Relaxed surfaces of MgPd2Ga (I4/mmm)

Miller indices refer to the conventional cell with roughly a = 4.3 Å, c = 12.6 Å. A slab's termination, or an adsorbate's site, needn't be the most stable one. Unless it was free, the lattice is the bulk crystal's, which may come from another functional.

A (100) slab (8 Ga, 8 Mg and 16 Pd atoms), relaxed in RPBE with the first 16 atoms held:
32
Lattice="4.4283 0 0 0 12.9285 0 0 0 20.9625" pbc="T T F"
Pd 2.214 0 9.374
Mg 0 1.62 9.374
Pd 2.214 3.232 9.374
Ga 0 4.841 9.374
Pd 2.214 6.464 9.374
Ga 0 8.088 9.374
Pd 2.214 9.696 9.374
Mg 0 11.309 9.374
Pd 0 0 11.588
Ga 2.214 1.623 11.588
Pd 0 3.232 11.588
Mg 2.214 4.845 11.588
Pd 0 6.464 11.588
Mg 2.214 8.084 11.588
Pd 0 9.696 11.588
Ga 2.214 11.305 11.588
Mg 2.214 4.813 7.009
Mg 2.214 8.116 7.009
Ga 2.214 1.601 7.12
Ga 2.214 11.328 7.12
Pd 0 0 7.182
Pd 0 3.11 7.268
Pd 0 9.818 7.268
Pd 0 6.464 7.389
Pd 2.214 0 13.574
Pd 2.214 3.354 13.694
Pd 2.214 9.574 13.694
Ga 0 4.864 13.843
Pd 2.214 6.464 13.781
Ga 0 8.065 13.843
Mg 0 1.651 13.953
Mg 0 11.277 13.953

A (100) slab (8 Ga, 8 Mg and 16 Pd atoms), relaxed in RPBE with the first 16 atoms held:
32
Lattice="4.4283 0 0 0 12.9285 0 0 0 20.9625" pbc="T T F"
Mg 2.214 4.813 5.759
Mg 2.214 8.116 5.759
Pd 0 0 5.932
Ga 2.214 1.601 5.87
Ga 2.214 11.328 5.87
Pd 0 3.11 6.018
Pd 0 9.818 6.018
Pd 0 6.464 6.139
Pd 2.214 0 8.124
Mg 0 1.62 8.124
Pd 2.214 3.232 8.124
Ga 0 4.841 8.124
Pd 2.214 6.464 8.124
Ga 0 8.088 8.124
Pd 2.214 9.696 8.124
Mg 0 11.309 8.124
Pd 0 6.464 10.227
Pd 0 0 10.32
Ga 2.214 1.701 10.344
Pd 0 3.239 10.295
Mg 2.214 4.884 10.301
Mg 2.214 8.044 10.301
Pd 0 9.69 10.295
Ga 2.214 11.228 10.344
Pd 2.214 0 12.267
Pd 2.214 3.397 12.423
Pd 2.214 9.532 12.423
Pd 2.214 6.464 12.506
Ga 0 4.891 12.561
Ga 0 8.037 12.561
Mg 0 1.661 12.665
Mg 0 11.268 12.665

A (100) slab with H added as an adsorbate (16 Ga, 1 H, 16 Mg and 32 Pd atoms), relaxed in RPBE with the first 32 atoms held:
65
Lattice="8.8567 0 0 0 12.9285 0 0 0 20.9625" pbc="T T F"
Mg 2.214 4.813 5.759
Mg 6.643 4.813 5.759
Mg 2.214 8.116 5.759
Mg 6.643 8.116 5.759
Pd 0 0 5.932
Pd 4.428 0 5.932
Ga 2.214 1.601 5.87
Ga 6.643 1.601 5.87
Ga 2.214 11.328 5.87
Ga 6.643 11.328 5.87
Pd 0 3.11 6.018
Pd 4.428 3.11 6.018
Pd 0 9.818 6.018
Pd 4.428 9.818 6.018
Pd 0 6.464 6.139
Pd 4.428 6.464 6.139
Pd 2.214 0 8.124
Pd 6.643 0 8.124
Mg 0 1.62 8.124
Mg 4.428 1.62 8.124
Pd 2.214 3.232 8.124
Pd 6.643 3.232 8.124
Ga 0 4.841 8.124
Ga 4.428 4.841 8.124
Pd 2.214 6.464 8.124
Pd 6.643 6.464 8.124
Ga 0 8.088 8.124
Ga 4.428 8.088 8.124
Pd 2.214 9.696 8.124
Pd 6.643 9.696 8.124
Mg 0 11.309 8.124
Mg 4.428 11.309 8.124
Pd 0.003 6.459 10.205
Pd 4.425 6.459 10.205
Pd 0.015 0.022 10.325
Pd 4.414 0.022 10.325
Ga 2.214 1.697 10.287
Pd 4.429 3.234 10.305
Pd 8.856 3.234 10.305
Mg 2.214 4.861 10.335
Mg 6.643 4.894 10.303
Mg 2.214 8.029 10.31
Mg 6.643 8.042 10.309
Pd 0.011 9.678 10.302
Pd 4.418 9.678 10.302
Ga 6.643 11.226 10.336
Ga 6.643 1.687 10.362
Ga 2.214 11.281 10.41
Pd 2.214 0.155 12.347
Pd 6.643 12.897 12.268
Pd 6.643 3.413 12.424
Pd 2.214 9.511 12.426
Pd 6.643 9.547 12.425
Pd 2.214 3.31 12.513
Pd 2.214 6.42 12.52
Pd 6.643 6.471 12.515
Ga 0 4.895 12.574
Ga 4.428 4.895 12.574
Ga 4.432 8.024 12.564
Ga 8.853 8.024 12.564
Mg 0.026 11.283 12.648
Mg 4.403 11.283 12.648
Mg 4.485 1.667 12.705
Mg 8.8 1.667 12.705
H 2.214 1.663 13.398

A (100) slab with H added as an adsorbate (16 Ga, 1 H, 16 Mg and 32 Pd atoms), relaxed in RPBE with the first 32 atoms held:
65
Lattice="8.8567 0 0 0 12.9285 0 0 0 20.9625" pbc="T T F"
Mg 2.214 4.813 5.759
Mg 6.643 4.813 5.759
Mg 2.214 8.116 5.759
Mg 6.643 8.116 5.759
Pd 0 0 5.932
Pd 4.428 0 5.932
Ga 2.214 1.601 5.87
Ga 6.643 1.601 5.87
Ga 2.214 11.328 5.87
Ga 6.643 11.328 5.87
Pd 0 3.11 6.018
Pd 4.428 3.11 6.018
Pd 0 9.818 6.018
Pd 4.428 9.818 6.018
Pd 0 6.464 6.139
Pd 4.428 6.464 6.139
Pd 2.214 0 8.124
Pd 6.643 0 8.124
Mg 0 1.62 8.124
Mg 4.428 1.62 8.124
Pd 2.214 3.232 8.124
Pd 6.643 3.232 8.124
Ga 0 4.841 8.124
Ga 4.428 4.841 8.124
Pd 2.214 6.464 8.124
Pd 6.643 6.464 8.124
Ga 0 8.088 8.124
Ga 4.428 8.088 8.124
Pd 2.214 9.696 8.124
Pd 6.643 9.696 8.124
Mg 0 11.309 8.124
Mg 4.428 11.309 8.124
Pd 0.01 6.464 10.205
Pd 4.446 6.464 10.207
Pd 4.332 0 10.344
Pd 8.842 0 10.294
Ga 2.219 1.691 10.348
Ga 6.648 1.697 10.341
Pd 0.025 3.225 10.323
Pd 4.446 3.253 10.306
Mg 2.226 4.895 10.296
Mg 6.663 4.883 10.313
Mg 2.226 8.034 10.296
Mg 6.663 8.046 10.313
Pd 0.025 9.704 10.323
Pd 4.446 9.676 10.306
Ga 2.219 11.238 10.348
Ga 6.648 11.231 10.341
Pd 6.626 0 12.239
Pd 2.24 0 12.35
Pd 2.245 3.426 12.405
Pd 6.685 3.378 12.433
Pd 2.245 9.503 12.405
Pd 6.685 9.551 12.433
Pd 2.241 6.464 12.512
Pd 6.674 6.464 12.517
Ga 0.027 4.905 12.579
Ga 4.469 4.901 12.565
Ga 0.027 8.024 12.579
Ga 4.469 8.028 12.565
Mg 0.03 1.619 12.685
Mg 4.454 1.664 12.664
Mg 0.03 11.309 12.685
Mg 4.454 11.264 12.664
H 1.201 0 13.695

A (100) slab with H added as an adsorbate (16 Ga, 1 H, 16 Mg and 32 Pd atoms), relaxed in RPBE with the first 32 atoms held:
65
Lattice="8.8567 0 0 0 12.9285 0 0 0 20.9625" pbc="T T F"
Mg 2.214 4.813 5.759
Mg 6.643 4.813 5.759
Mg 2.214 8.116 5.759
Mg 6.643 8.116 5.759
Pd 0 0 5.932
Pd 4.428 0 5.932
Ga 2.214 1.601 5.87
Ga 6.643 1.601 5.87
Ga 2.214 11.328 5.87
Ga 6.643 11.328 5.87
Pd 0 3.11 6.018
Pd 4.428 3.11 6.018
Pd 0 9.818 6.018
Pd 4.428 9.818 6.018
Pd 0 6.464 6.139
Pd 4.428 6.464 6.139
Pd 2.214 0 8.124
Pd 6.643 0 8.124
Mg 0 1.62 8.124
Mg 4.428 1.62 8.124
Pd 2.214 3.232 8.124
Pd 6.643 3.232 8.124
Ga 0 4.841 8.124
Ga 4.428 4.841 8.124
Pd 2.214 6.464 8.124
Pd 6.643 6.464 8.124
Ga 0 8.088 8.124
Ga 4.428 8.088 8.124
Pd 2.214 9.696 8.124
Pd 6.643 9.696 8.124
Mg 0 11.309 8.124
Mg 4.428 11.309 8.124
Pd 4.433 6.464 10.212
Pd 8.852 6.464 10.212
Pd 0.033 0 10.32
Pd 4.395 0 10.32
Ga 2.214 1.69 10.347
Ga 6.643 1.693 10.346
Pd 0.006 3.232 10.318
Pd 4.422 3.232 10.318
Mg 2.214 4.895 10.295
Mg 6.643 4.879 10.316
Mg 2.214 8.034 10.295
Mg 6.643 8.05 10.316
Pd 0.006 9.696 10.318
Pd 4.422 9.696 10.318
Ga 2.214 11.239 10.347
Ga 6.643 11.235 10.346
Pd 6.643 0 12.245
Pd 2.214 0 12.37
Pd 2.214 3.425 12.41
Pd 6.643 3.368 12.446
Pd 2.214 9.503 12.41
Pd 6.643 9.56 12.446
Pd 2.214 6.464 12.514
Pd 6.643 6.464 12.521
Ga 4.435 4.901 12.576
Ga 8.85 4.901 12.576
Ga 4.435 8.028 12.576
Ga 8.85 8.028 12.576
Mg 0.014 1.632 12.684
Mg 4.414 1.632 12.684
Mg 0.014 11.296 12.684
Mg 4.414 11.296 12.684
H 2.214 0 14.003

A (100) slab with CO added as an adsorbate (1 C, 16 Ga, 16 Mg, 1 O and 32 Pd atoms), relaxed in RPBE with the first 32 atoms held:
66
Lattice="8.8567 0 0 0 12.9285 0 0 0 20.9625" pbc="T T F"
Mg 2.214 4.813 5.759
Mg 6.643 4.813 5.759
Mg 2.214 8.116 5.759
Mg 6.643 8.116 5.759
Pd 0 0 5.932
Pd 4.428 0 5.932
Ga 2.214 1.601 5.87
Ga 6.643 1.601 5.87
Ga 2.214 11.328 5.87
Ga 6.643 11.328 5.87
Pd 0 3.11 6.018
Pd 4.428 3.11 6.018
Pd 0 9.818 6.018
Pd 4.428 9.818 6.018
Pd 0 6.464 6.139
Pd 4.428 6.464 6.139
Pd 2.214 0 8.124
Pd 6.643 0 8.124
Mg 0 1.62 8.124
Mg 4.428 1.62 8.124
Pd 2.214 3.232 8.124
Pd 6.643 3.232 8.124
Ga 0 4.841 8.124
Ga 4.428 4.841 8.124
Pd 2.214 6.464 8.124
Pd 6.643 6.464 8.124
Ga 0 8.088 8.124
Ga 4.428 8.088 8.124
Pd 2.214 9.696 8.124
Pd 6.643 9.696 8.124
Mg 0 11.309 8.124
Mg 4.428 11.309 8.124
Pd 4.431 6.464 10.205
Pd 8.855 6.464 10.205
Ga 6.643 1.709 10.341
Pd 0.007 3.253 10.294
Pd 4.422 3.253 10.294
Mg 2.214 4.897 10.292
Mg 6.643 4.889 10.303
Mg 2.214 8.031 10.292
Mg 6.643 8.039 10.303
Pd 0.007 9.675 10.294
Pd 4.422 9.675 10.294
Ga 6.643 11.22 10.341
Pd 0.074 0 10.361
Pd 4.354 0 10.361
Ga 2.214 1.658 10.37
Ga 2.214 11.271 10.37
Pd 6.643 0 12.232
Pd 2.214 3.417 12.394
Pd 6.643 3.418 12.432
Pd 2.214 9.511 12.394
Pd 6.643 9.511 12.433
Pd 2.214 6.464 12.507
Pd 6.642 6.464 12.511
Pd 2.214 0 12.56
Mg 4.469 1.689 12.625
Mg 8.816 1.689 12.625
Ga 4.429 4.914 12.57
Ga 8.855 4.914 12.57
Ga 4.43 8.015 12.57
Ga 8.855 8.015 12.57
Mg 4.469 11.239 12.625
Mg 8.816 11.239 12.625
C 2.214 0 14.486
O 2.214 0.002 15.647

A (100) slab with CO added as an adsorbate (1 C, 16 Ga, 16 Mg, 1 O and 32 Pd atoms), relaxed in RPBE with the first 32 atoms held:
66
Lattice="8.8567 0 0 0 12.9285 0 0 0 20.9625" pbc="T T F"
Mg 2.214 4.813 5.759
Mg 6.643 4.813 5.759
Mg 2.214 8.116 5.759
Mg 6.643 8.116 5.759
Pd 0 0 5.932
Pd 4.428 0 5.932
Ga 2.214 1.601 5.87
Ga 6.643 1.601 5.87
Ga 2.214 11.328 5.87
Ga 6.643 11.328 5.87
Pd 0 3.11 6.018
Pd 4.428 3.11 6.018
Pd 0 9.818 6.018
Pd 4.428 9.818 6.018
Pd 0 6.464 6.139
Pd 4.428 6.464 6.139
Pd 2.214 0 8.124
Pd 6.643 0 8.124
Mg 0 1.62 8.124
Mg 4.428 1.62 8.124
Pd 2.214 3.232 8.124
Pd 6.643 3.232 8.124
Ga 0 4.841 8.124
Ga 4.428 4.841 8.124
Pd 2.214 6.464 8.124
Pd 6.643 6.464 8.124
Ga 0 8.088 8.124
Ga 4.428 8.088 8.124
Pd 2.214 9.696 8.124
Pd 6.643 9.696 8.124
Mg 0 11.309 8.124
Mg 4.428 11.309 8.124
Pd 0.006 6.46 10.207
Pd 4.423 6.46 10.207
Pd 0.06 0.014 10.348
Pd 4.368 0.014 10.348
Ga 2.214 1.687 10.256
Pd 0.012 3.233 10.318
Pd 4.417 3.233 10.318
Mg 2.214 4.862 10.34
Mg 6.643 4.901 10.283
Mg 2.214 8.026 10.304
Mg 6.643 8.052 10.307
Pd 0.023 9.686 10.299
Pd 4.405 9.686 10.299
Ga 6.643 11.201 10.303
Ga 6.643 1.671 10.365
Ga 2.214 11.288 10.441
Pd 6.643 12.786 12.248
Pd 6.643 3.493 12.419
Pd 2.214 9.49 12.426
Pd 6.643 9.566 12.425
Pd 2.214 0.273 12.457
Pd 2.214 3.206 12.539
Pd 2.214 6.416 12.517
Pd 6.643 6.501 12.506
Ga 0.009 4.911 12.561
Ga 4.419 4.911 12.561
Ga 4.438 8.035 12.572
Ga 8.847 8.035 12.572
Mg 4.637 1.661 12.654
Mg 8.648 1.661 12.654
Mg 0.062 11.267 12.67
Mg 4.366 11.267 12.67
C 2.214 1.659 14.015
O 2.214 1.672 15.197
